Relaxed structures: Fd-3m Ge(110) on I-42d CuInS2(110)

2 cells of Ge(110) on 1 of CuInS2(110), with [1-12] along [1-11]; the film is strained by −1.9% and −2.8% in the plane and +1.7% along its normal. The learned potential PET-MAD placed the film on the substrate, for up to three pairs of terminations. DFT then relaxed up to 6 Å on each side of the interface, with the rest of the substrate held and the rest of the film rigid, and the same atoms of each slab alone.

The interface (Cu12Ge44H4In12S24), relaxed in r2SCAN+rVV10:
96
Lattice="6.7768 0 0 -2.3177 6.3681 0 0 0 60.48" pbc="T T F"
S 1.046 3.769 7.683
S 5.702 0.843 7.806
In 1.35 5.997 8.415
Cu -0.854 2.984 8.483
Cu 2.058 3.312 9.664
In 0.067 0.03 9.832
S 4.342 3.916 9.752
S 2.329 0.976 9.972
S 1.138 4.064 11.657
In 5.593 3.179 11.766
Cu 1.089 6.367 11.766
S 5.591 0.704 11.891
S 2.187 0.704 13.603
Cu 0 0 13.716
In 2.23 3.184 13.716
S 4.546 4.072 13.829
S 5.705 0.888 15.547
In 3.388 0 15.659
Cu -1.159 3.184 15.659
S 1.028 3.888 15.772
S 4.416 3.888 17.49
In 0 0 17.603
Cu 2.23 3.184 17.603
S 2.316 0.888 17.716
S 1.157 4.072 19.434
Cu 3.388 0 19.546
In -1.159 3.184 19.546
S 5.575 0.704 19.659
S 2.187 0.704 21.377
Cu 0 0 21.49
In 2.23 3.184 21.49
S 4.546 4.072 21.603
S 5.705 0.888 23.321
In 3.388 0 23.433
Cu -1.159 3.184 23.433
S 1.028 3.888 23.546
S 4.417 3.879 25.273
Cu 2.235 3.163 25.363
In -2.304 6.362 25.359
S 2.328 0.876 25.51
S 1.166 4.073 27.174
In -1.129 3.166 27.308
S 5.574 0.696 27.401
Cu 1.051 6.367 27.383
S 2.213 0.752 29.211
Cu 0.011 0.121 29.268
S 4.46 4.17 29.32
In 2.055 3.256 29.361
Ge 5.518 0.923 31.053
Ge 3.188 0.293 31.296
Ge 5.344 3.319 31.371
Ge 0.782 4.257 31.368
Ge 6.393 0.33 33.256
Ge 1.916 1.062 33.264
Ge 4.15 4.287 33.288
Ge 1.891 3.466 33.364
Ge 3.042 0.302 35.301
Ge 5.324 1.068 35.313
Ge 5.268 3.475 35.308
Ge 0.76 4.267 35.345
Ge 6.426 0.299 37.338
Ge 1.932 1.072 37.338
Ge 1.879 3.483 37.338
Ge 4.162 4.256 37.338
Ge 3.038 0.299 39.373
Ge 5.32 1.072 39.373
Ge 5.267 3.483 39.373
Ge 0.773 4.256 39.373
Ge 6.426 0.299 41.408
Ge 1.932 1.072 41.408
Ge 1.879 3.483 41.408
Ge 4.162 4.256 41.408
Ge 3.038 0.299 43.443
Ge 5.32 1.072 43.443
Ge 5.267 3.483 43.443
Ge 0.773 4.256 43.443
Ge 6.426 0.299 45.478
Ge 1.932 1.072 45.478
Ge 1.879 3.483 45.478
Ge 4.162 4.256 45.478
Ge 3.039 0.298 47.509
Ge 5.321 1.072 47.508
Ge 5.269 3.482 47.509
Ge 0.773 4.256 47.508
Ge 6.42 0.302 49.542
Ge 1.933 1.072 49.539
Ge 1.873 3.486 49.542
Ge 4.162 4.256 49.539
Ge 3.042 0.294 51.558
Ge 5.311 1.078 51.562
Ge 5.272 3.478 51.558
Ge 0.764 4.262 51.562
H 6.093 0.527 52.769
H 2.259 0.844 52.764
H 1.545 3.711 52.769
H 4.489 4.028 52.764

The strained slab of Fd-3m Ge(110) alone (Ge44H4), relaxed in r2SCAN+rVV10:
48
Lattice="6.7768 0 0 -2.3177 6.3681 0 0 0 35.84" pbc="T T F"
Ge 2.78 0.476 6.965
Ge 5.01 3.66 6.965
Ge 4.902 1.363 7.807
Ge 0.355 4.547 7.807
Ge 1.965 1.051 9.298
Ge 4.194 4.235 9.298
Ge 6.407 0.313 9.384
Ge 1.859 3.497 9.384
Ge 3.018 0.314 11.391
Ge 5.313 1.08 11.435
Ge 5.248 3.498 11.391
Ge 0.766 4.264 11.435
Ge 6.425 0.302 13.448
Ge 1.931 1.075 13.448
Ge 1.878 3.486 13.448
Ge 4.161 4.259 13.448
Ge 3.037 0.302 15.483
Ge 5.32 1.075 15.483
Ge 5.267 3.486 15.483
Ge 0.773 4.259 15.483
Ge 6.425 0.302 17.518
Ge 1.931 1.075 17.518
Ge 1.878 3.486 17.518
Ge 4.161 4.259 17.518
Ge 3.037 0.302 19.553
Ge 5.32 1.075 19.553
Ge 5.267 3.486 19.553
Ge 0.773 4.259 19.553
Ge 6.425 0.302 21.588
Ge 1.931 1.075 21.588
Ge 1.878 3.486 21.588
Ge 4.161 4.259 21.588
Ge 3.038 0.301 23.619
Ge 5.32 1.075 23.618
Ge 5.268 3.485 23.619
Ge 0.773 4.259 23.618
Ge 1.932 1.075 25.648
Ge 4.162 4.259 25.648
Ge 6.42 0.305 25.652
Ge 1.872 3.489 25.652
Ge 3.042 0.297 27.668
Ge 5.31 1.081 27.672
Ge 5.271 3.481 27.668
Ge 0.763 4.265 27.672
H 6.092 0.53 28.879
H 2.259 0.847 28.874
H 1.545 3.714 28.879
H 4.488 4.031 28.874
